Relaxed structures: Ni3Fe on amorphous ZrO2

The learned potential PET-MAD made the oxide and the electrode by melting and quenching. DFT then relaxed the atoms toward forces of 0.1 eV/Å.

A periodic stack of oxide and electrode (Fe27Ni82O84Zr42), relaxed in r2SCAN:
235
Lattice="10.5 0 0 0 10.5 0 0 0 25.0287" pbc="T T T"
Zr 1.845 2.614 0.051
Zr 9.543 0.34 0.244
Zr 1.929 8.129 0.175
O 3.657 9.13 0.341
Zr 7.21 2.933 0.561
O 3.063 4.13 0.602
Zr 9.582 5.694 0.596
O 0.734 9.649 0.764
O 5.97 9.716 0.832
O 3.105 1.245 0.991
O 6.032 7.031 0.994
O 0.55 4.071 1.07
O 0.707 6.725 1.177
O 3.35 6.657 1.193
O 0.476 1.595 1.329
O 5.681 4.417 1.62
O 8.531 9.579 1.635
O 8.444 4.317 1.674
O 8.424 1.593 1.788
O 5.907 1.882 1.769
Zr 4.61 8.271 1.923
O 8.636 6.875 2.004
Zr 2.017 5.263 2.081
Zr 6.926 0.194 2.442
Zr 1.942 0.469 2.432
Zr 6.94 5.884 2.619
Zr 9.936 2.904 2.673
O 2.768 9.09 2.727
Zr 5.197 3.129 3.267
O 3.35 4.233 3.321
Zr 9.093 8.449 3.261
O 5.478 9.43 3.414
O 0.281 4.634 3.463
O 5.154 6.735 3.472
O 3.676 1.579 3.611
O 0.263 9.855 3.569
O 1.127 2.056 3.676
O 2.267 6.517 3.886
O 6.797 4.36 3.996
O 6.126 1.384 4.194
O 7.875 9.784 4.179
O 7.662 7.082 4.272
O 9.066 1.955 4.418
O 10.468 7.474 4.393
Zr 1.793 8.467 4.481
O 2.236 0.077 4.947
Zr 4.371 0.094 4.96
Zr 3.871 5.697 4.968
Zr 6.166 8.136 5.135
Zr 0.118 0.764 5.17
Zr 2.698 2.708 5.174
Zr 0.416 5.685 5.204
O 3.989 8.43 5.19
O 4.588 3.796 5.313
Zr 7.503 1.078 5.679
O 2.143 4.623 5.671
O 5.633 6.27 5.943
O 9.221 5.031 6.007
Zr 7.227 4.913 6.061
O 6.076 10.054 6.088
O 0.985 2.242 6.308
O 9.104 0.126 6.423
O 3.992 1.527 6.363
O 7.031 2.933 6.376
Ni 1.735 9.701 6.631
Ni 3.564 8.349 7.071
Ni 1.14 7.416 7.302
Ni 5.341 2.632 7.433
Ni 1.797 5.059 7.529
Ni 10.033 9.352 7.505
Fe 10.32 3.237 7.684
Ni 5.532 6.884 7.812
Ni 1.084 1.017 7.947
Ni 7.839 7.737 7.905
Ni 5.89 9.403 7.949
Ni 3.598 0.354 7.989
Fe 9.622 6.062 7.952
Ni 9.192 1.079 8.192
Ni 7.859 3.11 8.16
Ni 4.209 4.512 8.42
Ni 3.175 6.604 8.573
Ni 7.375 5.517 8.701
Ni 2.129 3.036 8.811
Ni 1.773 9.149 8.785
Fe 6.358 1.155 8.975
Ni 8.027 9.737 9.203
Ni 9.752 8.028 9.343
Ni 0.433 4.749 9.369
Fe 4.086 8.508 9.398
Ni 4.194 2.345 9.507
Ni 6.161 3.671 9.751
Fe 1.229 6.97 9.833
Ni 6.37 8.002 9.842
Ni 0.09 2.332 9.914
Fe 10.436 10.285 9.949
Ni 2.241 0.791 9.964
Fe 5.168 5.991 10.041
Ni 8.795 3.989 10.134
Fe 2.71 4.789 10.235
Fe 4.549 0.145 10.316
Fe 8.263 1.569 10.329
Ni 9.627 6.22 10.893
Ni 7.251 5.633 11.078
Ni 2.249 9.014 11.073
Ni 6.723 10.199 11.079
Ni 3.353 6.835 11.245
Ni 8.241 8.293 11.182
Ni 2.604 2.695 11.326
Ni 5.211 2.009 11.647
Ni 0.565 4.254 11.558
Ni 10.473 8.424 11.697
Ni 0.816 1.127 11.844
Ni 4.797 4.368 11.802
Fe 4.781 8.71 11.846
Fe 7.143 3.387 11.863
Ni 9.196 10.434 12.037
Fe 3.071 0.374 12.214
Ni 9.441 2.52 12.21
Ni 1.248 6.598 12.197
Ni 6.54 7.272 12.436
Ni 8.921 4.775 12.613
Ni 7.399 1.297 12.679
Ni 2.644 4.693 12.74
Fe 5.271 0.233 13.179
Fe 4.577 6.422 13.227
Ni 8.979 7.101 13.227
Fe 0.972 9.886 13.25
Ni 2.901 8.389 13.296
Fe 7.26 9.3 13.291
Ni 1.045 2.864 13.415
Fe 3.481 2.421 13.505
Ni 6.62 4.964 13.453
Ni 0.409 5.179 13.841
Fe 5.849 2.537 14.21
Ni 9.34 9.341 14.23
Ni 9.879 1.206 14.261
Ni 8.144 3.063 14.274
Ni 0.613 7.704 14.301
Ni 5.151 8.548 14.387
Ni 4.463 4.425 14.489
Fe 2.52 6.37 14.463
Ni 3.141 10.493 14.527
Fe 6.967 6.916 14.742
Ni 7.415 0.655 14.909
Ni 8.733 5.299 14.94
Ni 2.229 4.101 15.054
Fe 1.66 1.629 15.302
Fe 10.265 3.37 15.503
Ni 0.947 9.893 15.582
Fe 5.154 0.228 15.681
Ni 4.869 6.482 15.747
Ni 3.057 8.392 15.724
Ni 6.468 4.642 15.812
Ni 9.186 7.538 15.81
Ni 7.242 8.933 15.828
Ni 3.829 2.284 15.866
Fe 0.41 5.608 16.124
Ni 8.561 1.976 16.414
Ni 9.236 10.211 16.38
Ni 6.157 2.336 16.582
Ni 2.673 6.069 16.738
Ni 0.947 7.825 16.713
Ni 2.876 0.077 16.91
Fe 5.16 8.61 16.927
Ni 4.362 4.307 16.952
Ni 8.492 4.342 17.034
Ni 0.26 1.459 17.076
Ni 1.753 3.56 17.131
Ni 7.329 6.705 17.127
Fe 7.051 0.175 17.326
Ni 9.688 6.512 17.853
Ni 8.64 8.751 18.047
Ni 0.458 9.676 17.984
O 2.999 7.083 18.355
O 6.2 1.345 18.512
O 3.37 0.317 18.756
O 5.175 9.114 18.841
O 4.446 4.653 18.902
O 10.115 1.925 19.049
O 1.703 3.643 19.014
O 8.121 3.668 18.961
O 6.871 6.46 19.036
Zr 10.186 4.085 19.107
Zr 1.765 1.542 19.235
O 0.45 6.022 19.283
Zr 3.135 8.806 19.398
Zr 8.037 1.63 19.521
Zr 6.318 4.58 19.53
Zr 2.679 5.467 19.473
O 1.163 9.763 19.814
O 8.552 8.591 20.013
Zr 6.449 8.101 20.09
Zr 4.954 0.846 20.172
O 3.532 2.337 20.162
Zr 0.001 7.896 20.159
O 6.354 2.622 20.548
O 4.553 7.481 20.714
O 6.725 10.278 20.717
O 1.973 7.354 20.95
O 10.356 4.029 21.126
O 3.42 9.847 21.221
O 1.3 1.719 21.285
O 8.863 1.18 21.4
O 2.583 4.772 21.385
O 6.417 5.162 21.443
O 9.739 6.555 21.632
O 10.27 9.13 21.917
Zr 8.352 9.733 21.949
Zr 3.014 2.821 22.057
Zr 1.377 10.336 22.108
O 4.787 1.544 22.199
O 7.21 7.881 22.181
O 8.139 3.631 22.375
Zr 0.951 5.541 22.377
Zr 3.684 7.91 22.474
Zr 9.867 2.609 22.617
Zr 6.151 3.157 22.576
Zr 8.118 5.776 22.624
O 1.316 3.498 23.289
O 4.342 3.97 23.256
O 5.166 9.392 23.256
O 2.194 9.074 23.382
O 0.155 0.787 23.531
O 2.756 1.349 23.573
O 2.167 6.612 23.635
O 9.873 5.061 23.7
O 5.017 6.868 23.669
O 8.133 9.784 23.963
O 6.146 1.796 24.233
Zr 4.525 0.463 24.297
O 6.658 4.507 24.259
Zr 6.637 8.255 24.344
O 8.182 6.816 24.386
O 8.907 2.28 24.493
Zr 4.718 5.264 24.895

A periodic stack of oxide and electrode (Fe27Ni82O84Zr42), relaxed in r2SCAN:
235
Lattice="10.5 0 0 0 10.5 0 0 0 25.3403" pbc="T T T"
Zr 6.356 8.495 0.109
O 10.266 5.485 0.23
Zr 3.753 0.109 0.252
Zr 7.619 1.881 0.349
Zr 3.393 3.477 0.493
O 6.744 0.001 0.816
O 7.114 3.846 0.95
O 5.611 6.739 1.118
O 1.527 2.848 1.167
Zr 9.517 7.022 1.153
O 4.526 9.011 1.216
O 9.485 2.809 1.346
O 1.965 0.119 1.431
O 4.37 1.752 1.512
O 1.932 7.656 1.585
O 7.797 8.319 1.693
O 3.649 4.984 1.812
O 10.085 0.116 1.923
Zr 3.844 7.277 2.158
O 7.473 1.701 2.489
O 8.555 5.717 2.465
Zr 8.085 10.091 2.524
Zr 0.616 1.962 2.717
Zr 1.263 9.125 2.75
Zr 8.088 3.706 2.803
O 10.035 7.896 3.103
Zr 5.415 1.417 3.356
O 5.814 3.498 3.58
O 3.124 8.796 3.561
O 6.332 10.119 3.623
O 2.233 2.995 3.733
Zr 3.61 4.578 3.795
O 4.87 6.445 3.807
O 9.854 3.101 3.876
O 1.165 0.384 4.086
O 2.315 6.01 4.081
Zr 8.745 6.709 4.24
O 8.912 10.402 4.423
O 3.892 0.987 4.642
O 8.031 4.657 4.681
O 7.393 7.961 4.969
O 6.601 1.607 5.255
Zr 3.23 9.634 5.416
O 10.103 6.057 5.529
Zr 5.476 7.291 5.517
O 4.126 3.643 5.605
Zr 7.16 10.216 5.618
Zr 2.406 2.339 5.726
Zr 6.354 3.62 5.679
O 1.134 8.628 5.678
Zr 0.054 10.421 5.843
Zr 9.773 3.905 5.865
O 5.271 9.389 5.913
O 1.41 4.287 5.995
Zr 1.656 6.454 5.951
O 3.478 7.519 6.027
O 0.168 2.001 6.147
O 6.106 5.587 6.176
O 2.149 0.427 6.533
O 8.838 9.765 6.787
O 8.035 3.478 6.923
Ni 4.192 3.299 7.475
Ni 1.328 4.436 7.91
Ni 5.575 5.26 7.936
Ni 8.772 8.161 7.874
Ni 1.074 8.401 7.881
Ni 5.38 9.486 7.861
Ni 3.463 7.757 7.982
Ni 0.22 2.079 8.109
Ni 3.054 10.38 8.166
Ni 6.684 3.022 8.33
Ni 8.083 5.001 8.299
Fe 10.165 6.26 8.326
Ni 6.444 7.379 8.362
Fe 9.096 0.076 8.522
Ni 3.342 5.336 8.501
Ni 6.851 0.671 8.892
Ni 4.698 1.523 8.961
Fe 2.434 2.515 9.009
Ni 0.866 0.058 9.202
Fe 10.035 3.993 9.369
Ni 8.646 2.134 9.535
Ni 4.831 3.769 9.618
Fe 1.726 6.598 9.643
Fe 7.392 9.054 9.68
Ni 8.268 6.815 9.771
Fe 10.223 8.473 9.784
Fe 4.686 7.612 9.962
Fe 2.497 8.883 9.992
Ni 5.081 9.959 10.085
Ni 6.159 5.683 10.153
Ni 2.973 0.672 10.39
Ni 1.607 4.313 10.469
Ni 6.457 2.445 10.632
Ni 0.71 2.001 10.688
Ni 8.085 4.355 10.703
Ni 3.716 5.432 10.761
Ni 9.432 0.175 10.861
Ni 10.118 5.942 10.857
Ni 7.092 0.308 11.323
Fe 3.442 2.953 11.281
Ni 1.032 10.071 11.523
Ni 8.799 8.456 11.646
Fe 8.576 2.228 11.838
Ni 0.741 7.768 11.791
Ni 6.384 8.583 11.79
Ni 4.887 1.086 11.896
Fe 10.203 3.865 12.017
Ni 7.535 6.393 12.043
Fe 2.912 7.27 12.015
Ni 5.727 4.213 12.074
Ni 4.112 9.255 12.095
Fe 5.191 6.626 12.175
Fe 2.555 0.942 12.591
Ni 1.343 5.546 12.588
Ni 0.099 1.31 12.988
Ni 3.617 4.819 13.003
Ni 7.967 4.306 13.072
Ni 9.634 6.655 13.147
Ni 6.664 2.105 13.231
Fe 1.773 3.17 13.186
Fe 8.469 0.172 13.292
Ni 2.184 9.084 13.455
Fe 10.28 9.1 13.519
Ni 6.259 10.243 13.55
Ni 4.194 2.63 13.584
Ni 7.793 8.303 13.757
Ni 5.247 8.152 14.036
Ni 4.117 0.175 14.149
Fe 6.095 5.739 14.14
Ni 10.231 4.609 14.21
Ni 8.885 2.491 14.307
Fe 3.422 6.723 14.318
Ni 1.12 7.128 14.433
Ni 1.835 0.695 14.738
Ni 2 4.839 14.94
Ni 8.312 5.783 14.914
Ni 0.536 2.652 15.149
Ni 6.885 3.577 15.109
Ni 4.522 4.473 15.23
Fe 9.934 0.398 15.279
Ni 9.474 7.788 15.404
Ni 7.488 0.986 15.537
Fe 5.284 1.858 15.485
Fe 3.275 8.919 15.502
Ni 6.93 7.443 15.698
Ni 0.879 9.158 15.727
Ni 2.92 2.742 15.754
Fe 5.803 9.611 15.838
Ni 0.228 5.811 16.233
Fe 4.727 6.853 16.319
Ni 9.043 4.154 16.373
Ni 3.549 0.567 16.484
Ni 8.168 9.42 16.459
Ni 6.619 5.24 16.749
Ni 2.27 7.147 16.717
Ni 9.461 1.959 16.87
Ni 1.307 1.272 16.957
Ni 3.057 4.93 17.023
Ni 0.962 3.644 17.169
Ni 8.573 6.453 17.223
Ni 7.256 2.747 17.294
Fe 4.944 3.515 17.348
Ni 5.743 0.732 17.482
Ni 0.073 7.897 17.603
Ni 10.172 10.229 17.628
Fe 4.418 8.898 17.661
Ni 2.028 9.657 17.666
Ni 6.493 7.943 17.851
Ni 5.021 5.895 18.366
O 1.663 7.151 18.608
O 9.442 6.782 18.931
O 8.1 2.252 19.046
Zr 0.502 5.462 19.031
Zr 7.713 0.081 19.136
O 1.401 3.553 19.071
O 3.201 9.32 19.126
O 4.774 2.993 19.172
O 7.397 8.643 19.339
O 5.745 0.514 19.407
O 9.839 0.218 19.488
Zr 10.202 2.382 19.461
Zr 6.657 3.468 19.935
Zr 3.078 7.421 20.083
Zr 3.263 3.944 20.189
O 4.451 5.886 20.177
Zr 3.899 0.421 20.256
O 9.693 4.206 20.265
Zr 8.142 7.143 20.438
O 2.631 1.967 20.498
O 7.219 5.277 20.643
O 1.848 5.604 20.665
O 1.634 8.37 21.131
Zr 0.314 9.895 21.104
O 9.409 8.487 21.317
O 4.241 9.022 21.343
O 7.657 0.09 21.437
O 10.441 1.62 21.531
O 5.192 3.849 21.453
O 7.688 2.708 21.605
O 6.475 7.689 21.573
O 4.968 0.987 21.911
O 2.193 0.077 22.006
Zr 5.548 6.011 22.144
O 2.89 3.762 22.244
Zr 8.766 4.332 22.271
O 8.986 6.332 22.319
Zr 6.035 9.622 22.335
O 3.491 6.73 22.428
Zr 1.862 2.035 22.571
Zr 8.667 1.156 22.866
O 0.28 4.157 22.884
Zr 1.775 5.55 22.894
Zr 2.763 8.694 22.915
Zr 5.243 2.676 23.091
O 10.167 10 23.079
O 6.883 4.755 23.221
O 1.07 7.37 23.387
Zr 9.326 8.014 23.422
O 7.518 9.086 23.71
O 6.7 1.54 23.868
O 8.846 3.058 24
O 5.61 6.934 23.96
O 4.795 9.56 24.014
O 0.802 1.735 24.224
O 3.559 1.851 24.186
O 2.213 9.736 24.521
O 4.904 4.083 24.622
O 2.116 4.515 24.642
O 8.977 0.684 24.882
O 8.064 6.847 24.981
Zr 0.138 3.631 25.078
Zr 6.481 5.435 25.153
Zr 0.37 10.459 25.227
O 10.11 8.573 25.31

A periodic stack of oxide and electrode (Fe27Ni82O84Zr42), relaxed in r2SCAN:
235
Lattice="10.5 0 0 0 10.5 0 0 0 25.1556" pbc="T T T"
O 8.804 4.583 0.063
Zr 1.757 5.723 0.104
O 0.531 0.807 0.213
Zr 3.995 8.467 0.199
Zr 6.875 6.105 0.253
Zr 1.823 2.379 0.391
Zr 7.88 2.63 0.391
O 3.783 3.006 0.407
O 5.069 6.72 0.744
O 6.061 1.765 0.823
O 8.327 0.616 1.122
O 6.48 4.211 1.177
O 0.306 6.483 1.349
O 2.701 7.153 1.312
O 7.084 8.8 1.252
O 1.362 4.199 1.428
O 8.386 6.574 1.592
O 9.73 9.089 1.752
Zr 6.014 10.446 1.892
O 4.129 0.981 2.019
Zr 10.214 0.629 2.096
O 9.152 2.793 2.123
Zr 4.961 3.141 2.087
Zr 9.576 4.948 2.133
O 4.49 8.924 2.259
O 1.507 1.983 2.598
Zr 0.975 7.917 2.568
O 3.809 4.828 2.675
Zr 4.368 6.872 2.81
O 1.431 9.897 2.794
Zr 8.039 8.11 2.939
O 6.408 6.733 3.06
O 6.294 2.191 3.409
Zr 2.937 0.567 3.537
Zr 2.043 3.939 3.497
O 8.068 4.595 3.638
O 6.977 9.86 3.615
O 0.264 4.715 3.706
O 2.47 7.207 3.804
O 9.901 7.647 3.894
O 9.461 0.888 3.973
O 3.69 2.578 3.968
Zr 8.196 2.616 4.113
O 4.447 0.136 4.892
Zr 6.88 5.811 4.863
O 4.798 6.55 4.954
O 7.557 7.839 5.026
Zr 5.197 2.233 5.407
O 2.354 4.598 5.438
O 1.688 0.534 5.499
O 6.159 4.015 5.554
O 7.077 1.292 5.681
Zr 2.795 6.539 5.701
Zr 6.807 9.729 5.664
O 9.405 2.692 5.769
Zr 10.157 0.791 5.939
O 8.691 5.744 6
Zr 9.499 7.558 6.037
O 0.98 7.416 6.1
O 8.91 9.666 6.151
O 3.59 8.321 6.604
O 3.666 1.985 6.682
Ni 5.249 7.183 6.868
Zr 3.422 10.332 6.875
Ni 1.665 1.883 7.06
O 5.48 10.31 7.173
Ni 1.747 4.404 7.332
Ni 6.248 5.048 7.314
Fe 10.041 3.412 7.405
Ni 6.758 1.093 7.944
Ni 8.742 5.471 7.905
Ni 1.163 6.826 7.894
Ni 7.762 3.293 7.998
Ni 4.069 5.222 8.088
Ni 7.431 7.44 8.073
Ni 8.598 9.78 8.143
Ni 3.334 2.895 8.328
Fe 3.348 7.488 8.432
Ni 5.508 3.113 8.506
Ni 0.216 0.639 8.551
Ni 1.336 9.113 8.68
Ni 5.666 9.179 8.733
Ni 8.8 1.607 9.121
Ni 9.748 7.818 9.064
Ni 2.39 0.772 9.225
Ni 0.928 2.919 9.165
Fe 0.188 5.295 9.21
Ni 5.549 6.757 9.249
Ni 6.942 4.832 9.512
Ni 4.801 1.028 9.719
Fe 2.467 4.962 9.715
Fe 3.513 9.308 9.87
Ni 9.165 3.797 10.046
Ni 7.062 0.241 10.166
Ni 6.862 2.533 10.249
Fe 7.575 8.51 10.164
Fe 8.415 6.301 10.33
Ni 4.821 4.453 10.37
Fe 1.371 7.343 10.361
Ni 9.405 10.21 10.389
Ni 2.934 2.706 10.527
Ni 3.696 6.685 10.774
Fe 1.137 9.648 10.97
Ni 0.858 1.431 11.087
Ni 5.348 8.406 11.074
Ni 1.018 3.832 11.394
Ni 3.179 0.508 11.496
Ni 10.311 5.822 11.501
Ni 6.194 6.222 11.505
Ni 8.996 1.933 11.561
Ni 9.576 8.152 11.596
Ni 4.886 2.415 11.709
Ni 7.511 4.148 11.753
Ni 5.46 0.053 11.986
Ni 3.281 4.473 12.115
Fe 3.152 8.636 12.159
Ni 1.9 6.255 12.422
Ni 7.843 10.35 12.412
Ni 7.215 8.158 12.521
Fe 6.872 2.018 12.764
Ni 9.612 3.985 12.818
Ni 8.355 6.116 12.803
Ni 10.058 10.372 12.777
Ni 2.791 2.353 12.894
Fe 5.481 4.449 12.906
Ni 4.12 6.54 13.128
Fe 0.915 8.228 13.117
Ni 0.507 2.119 13.292
Ni 1.783 10.488 13.411
Ni 5.144 8.631 13.586
Ni 3.975 0.254 13.832
Ni 1.392 4.245 13.766
Ni 8.824 1.946 13.99
Ni 10.414 6.138 13.981
Ni 6.354 6.438 13.997
Fe 9.086 8.216 13.981
Fe 4.857 2.463 14.185
Fe 7.646 4.095 14.197
Ni 6.293 0.151 14.301
Ni 3.624 4.556 14.576
Fe 2.97 8.644 14.581
Ni 8.569 10.256 14.846
Fe 2.162 6.396 14.884
Fe 0.224 0.624 15.058
Fe 2.463 2.168 15.136
Ni 6.931 8.415 15.147
Ni 9.912 3.917 15.211
Fe 8.345 6.116 15.35
Ni 4.488 6.951 15.415
Fe 6.773 2.187 15.506
Fe 5.76 4.818 15.587
Fe 0.536 8.604 15.557
Ni 2.493 10.443 15.934
Ni 4.749 0.925 16.095
Ni 1.734 4.134 16.228
Ni 4.91 9.083 16.265
Ni 8.921 1.953 16.359
Fe 0.31 6.103 16.371
Ni 4.293 3.313 16.482
Fe 8.71 8.185 16.618
Ni 7.062 10.468 16.626
Ni 0.726 1.973 16.796
Fe 7.769 4.084 16.84
Ni 6.442 6.749 16.864
Ni 2.622 8.123 16.875
Ni 3.325 5.662 16.975
Ni 9.621 10.279 16.998
Ni 10.154 3.891 17.507
Ni 2.832 1.843 17.614
Ni 8.93 6.088 17.689
Ni 0.248 8.003 17.867
Ni 1.255 10.355 17.851
Ni 3.661 10.172 17.99
Zr 5.891 1.65 18.44
O 4.235 2.979 18.362
O 7.479 0.41 18.474
O 6.977 3.495 18.507
O 5.639 6.504 18.645
O 3.027 5.378 18.87
Zr 5.405 8.468 19.105
O 7.485 8.392 19.241
Zr 4.948 4.685 19.329
Zr 1.076 5.598 19.255
O 0.108 3.682 19.396
O 4.799 0.144 19.568
O 9.095 5.785 19.554
O 0.25 10.425 19.607
O 0.739 7.599 19.736
Zr 8.488 3.812 19.878
Zr 8.677 10.005 19.859
Zr 1.987 9.168 20.005
O 3.671 8.012 20.17
O 9.002 1.766 20.317
O 5.602 2.655 20.485
Zr 0.675 1.826 20.576
O 6.776 5.045 20.588
O 2.547 2.836 20.705
Zr 7.783 6.894 20.722
Zr 4.053 1.44 21.106
O 9.123 8.393 21.233
O 2.236 0.345 21.286
O 4.316 5.147 21.317
O 1.629 5.807 21.327
O 5.979 7.854 21.298
O 7.357 10.44 21.343
O 0.399 3.395 21.955
O 8.156 3.498 21.965
Zr 3.712 7.037 22.007
O 9.06 5.954 22.121
O 1.896 8.438 22.134
O 10.345 0.718 22.25
Zr 6.034 3.988 22.303
Zr 2.381 4.146 22.319
Zr 0.077 7.387 22.297
Zr 8.418 1.439 22.425
O 4.923 0.352 22.546
O 4.186 2.961 22.743
Zr 6.295 9.271 22.873
Zr 9.685 4.368 23.336
O 4.581 8.141 23.398
Zr 1.379 10.222 23.429
O 6.588 2.411 23.605
O 6.448 5.349 23.592
O 3.038 5.842 23.586
O 10.244 8.848 23.757
O 7.755 10.488 23.79
O 0.317 6.095 23.869
O 2.683 1.221 24.018
O 7.421 7.901 24.049
O 9.229 2.409 24.067
O 1.384 3.814 24.156
Zr 4.779 1.545 24.311
O 2.252 9.107 24.807
Zr 8.652 9.234 25.049
O 5.241 10.09 24.989

A periodic stack of oxide and electrode (Fe27Ni82O84Zr42), relaxed in r2SCAN:
235
Lattice="10.5 0 0 0 10.5 0 0 0 25.6197" pbc="T T T"
O 4.755 2.466 0.111
O 5.213 8.916 0.242
Zr 9.139 8.988 0.17
O 2.823 0.382 0.284
Zr 3.862 7.307 0.327
Zr 7.25 5.665 0.358
Zr 10.089 3.976 0.506
O 8.747 2.28 0.576
O 1.314 2.651 0.635
O 2.25 8.319 0.896
Zr 6.694 2.26 1
O 7.675 7.644 1.047
O 0.245 10.394 0.991
O 5.426 6.335 1.225
O 10.127 7.713 1.403
O 1.021 4.97 1.522
O 8.168 10.063 1.625
O 5.633 0.606 1.662
O 6.534 4.184 1.709
O 8.762 5.23 1.784
O 3.456 3.942 1.937
Zr 6.314 9.144 2.08
Zr 2.239 10.08 2.126
Zr 1.285 6.874 2.186
Zr 9.479 1.061 2.393
O 9.994 3.093 2.633
O 3.326 6.678 2.575
O 3.3 1.472 2.835
Zr 1.733 3.03 2.753
Zr 4.798 5.13 2.768
Zr 8.715 7.096 2.923
O 7.577 1.965 2.966
O 4.216 9.275 2.977
O 0.981 0.992 3.136
Zr 8.045 3.964 3.384
O 6.696 7.674 3.439
O 1.66 8.68 3.501
O 0.1 6.494 3.731
Zr 4.588 0.61 4.049
O 5.966 4.006 4.01
O 6.544 10.201 4.066
O 9.342 0.623 4.367
O 8.152 5.695 4.394
O 9.043 8.434 4.366
O 1.638 3.855 4.46
Zr 3.552 7.674 4.501
O 4.255 5.678 4.709
O 2.956 0.081 5.138
Zr 0.839 0.361 5.17
Zr 7.575 1.256 5.238
O 8.235 3.264 5.343
O 5.535 1.887 5.354
Zr 7.157 8.473 5.405
Zr 10.498 7.43 5.587
O 5.124 8.307 5.648
Zr 5.025 3.972 5.804
O 2.089 7.257 5.75
O 0.382 1.973 6.225
O 10.405 5.385 6.193
O 0.288 9.341 6.238
Zr 1.184 3.78 6.439
O 7.614 10.136 6.432
O 3.19 3.465 6.49
Zr 8.307 5.071 6.525
O 8.49 7.22 6.545
O 6.248 5.228 6.777
Ni 3.44 10.204 6.924
Ni 2.82 7.51 7.503
Ni 5.106 8.332 7.614
Ni 9.763 1.611 7.758
Ni 1.193 9.947 7.808
Ni 4.749 5.915 7.946
Ni 10.495 5.641 8.134
Fe 3.426 3.882 8.329
Ni 7.392 9.592 8.268
Ni 5.316 0.335 8.357
Ni 7.345 1.906 8.363
Ni 8.906 7.765 8.371
Ni 9.067 3.687 8.621
Ni 6.728 4.407 8.667
Ni 0.758 7.798 8.732
Ni 3.126 1.073 8.86
Ni 2.297 5.769 8.948
Ni 3.373 9.229 8.985
Ni 5.139 2.563 9.127
Ni 6.477 6.854 9.332
Ni 9.564 10.032 9.32
Ni 0.913 1.385 9.39
Ni 0.909 3.832 9.414
Ni 8.574 5.858 9.592
Ni 4.149 7.14 9.899
Fe 5.61 9.026 9.885
Ni 9.142 1.792 10.033
Ni 4.794 4.833 10.104
Ni 1.408 9.689 10.064
Fe 7.214 0.441 10.228
Ni 2.939 2.936 10.351
Ni 0.326 5.94 10.452
Ni 7.844 8.476 10.532
Fe 7.069 3.014 10.562
Ni 4.855 0.817 10.681
Ni 2 7.508 10.724
Ni 10.179 8.224 10.827
Ni 9.249 4.106 10.962
Ni 6.986 5.208 11.238
Ni 2.407 0.878 11.303
Ni 2.684 5.236 11.285
Ni 3.653 9.325 11.287
Fe 0.543 2.497 11.422
Ni 10.408 0.242 11.547
Ni 4.908 3.076 11.693
Ni 5.909 7.331 11.666
Ni 8.893 6.568 11.984
Ni 8.213 10.207 12.182
Ni 8.761 2.164 12.39
Ni 0.616 4.615 12.402
Fe 3.556 7.286 12.449
Fe 1.52 9.122 12.382
Fe 6.544 1.407 12.515
Ni 4.845 5.299 12.537
Fe 5.75 9.631 12.473
Fe 2.553 3.062 12.692
Ni 4.215 1.142 12.931
Fe 0.835 6.891 12.985
Ni 9.8 8.689 13.138
Ni 6.69 3.628 13.257
Ni 8.91 4.471 13.258
Ni 7.525 8.267 13.358
Fe 1.727 0.89 13.518
Ni 6.947 5.957 13.535
Fe 2.613 5.256 13.72
Ni 3.436 9.557 13.72
Ni 0.134 2.733 13.842
Fe 9.836 0.479 13.865
Ni 5.296 7.744 13.998
Ni 4.375 3.463 14.081
Ni 9.116 6.705 14.429
Ni 7.491 0.061 14.467
Fe 2.886 7.517 14.749
Ni 1.139 9.253 14.7
Fe 5.763 1.772 14.812
Fe 8.269 2.407 14.803
Ni 0.427 4.997 14.773
Fe 4.77 5.579 14.986
Ni 3.393 1.348 15.108
Ni 2.032 3.245 15.147
Fe 5.208 9.955 15.163
Fe 9.253 9.033 15.399
Ni 8.609 4.631 15.549
Ni 1.013 0.952 15.74
Ni 6.851 6.295 15.821
Fe 0.573 7.17 15.8
Ni 7.011 8.583 15.792
Fe 6.415 3.783 15.91
Ni 2.598 5.458 16.062
Ni 9.261 0.752 16.244
Ni 10.339 2.984 16.205
Ni 4.734 7.646 16.301
Fe 2.923 9.847 16.284
Fe 3.961 3.407 16.548
Fe 6.957 1.043 16.828
Ni 8.924 7.313 16.93
Ni 4.667 1.139 17.001
Ni 10.202 5.319 17.049
Ni 0.473 9.363 17.029
Fe 2.516 7.536 17.169
Ni 8.356 2.864 17.393
Ni 1.586 3.955 17.447
Ni 5.131 5.461 17.428
Ni 2.427 1.712 17.457
Ni 5.616 9.509 17.472
Fe 7.755 5.165 17.665
Ni 8.11 9.563 17.701
Ni 6.756 7.427 17.913
Ni 5.851 3.063 18.057
O 0.531 9.666 18.892
O 2.385 7.443 19.025
O 4.709 9.066 19.086
O 1.457 4.523 19.239
O 4.422 5.565 19.296
O 2.637 1.921 19.425
Zr 3.927 0.411 19.475
O 8.121 5.037 19.508
O 8.186 0.006 19.63
O 9.108 2.499 19.561
Zr 3.305 3.832 19.567
Zr 10 4.491 19.756
O 6.287 7.274 19.771
Zr 10.174 0.64 19.951
O 5.705 3.353 20.053
Zr 4.075 7.392 20.139
Zr 0.871 8.057 20.175
Zr 6.605 9.261 20.155
Zr 6.363 5.348 20.297
O 5.689 0.628 20.517
Zr 7.263 1.979 20.499
O 2.691 9.8 20.694
O 10.241 6.497 20.785
O 0.715 1.666 21.306
O 10.356 9.469 21.265
O 2.718 4.151 21.552
O 2.431 7.381 21.646
O 4.965 8.584 21.601
O 9.903 4.083 21.743
O 4.92 5.871 21.841
O 7.455 8.61 21.899
O 8.433 0.918 22.063
O 7.622 5.598 22.114
O 7.032 2.93 22.355
Zr 1.13 3.177 22.457
Zr 3.046 9.253 22.591
Zr 9.639 5.922 22.847
Zr 9.049 9.48 22.767
Zr 3.047 5.768 23.024
Zr 6.152 4.597 23.215
O 1.09 5.248 23.325
Zr 5.982 8.292 23.431
O 4.694 10.112 23.507
O 1.569 10.067 23.583
O 4.253 4.216 23.744
O 9.818 7.817 23.679
Zr 8.243 2.009 23.848
O 2.329 2.344 23.94
O 3.821 7.637 23.855
O 10.236 2.705 24.134
O 6.277 6.428 24.316
O 9.502 0.186 24.403
O 7.576 9.039 24.373
O 6.75 1.126 24.845
O 9.148 5.319 24.821
Zr 0.976 0.95 24.877
O 7.06 3.804 24.851
O 2.955 5.637 25.237
Zr 4.741 0.425 25.323
Zr 3.158 3.565 25.436
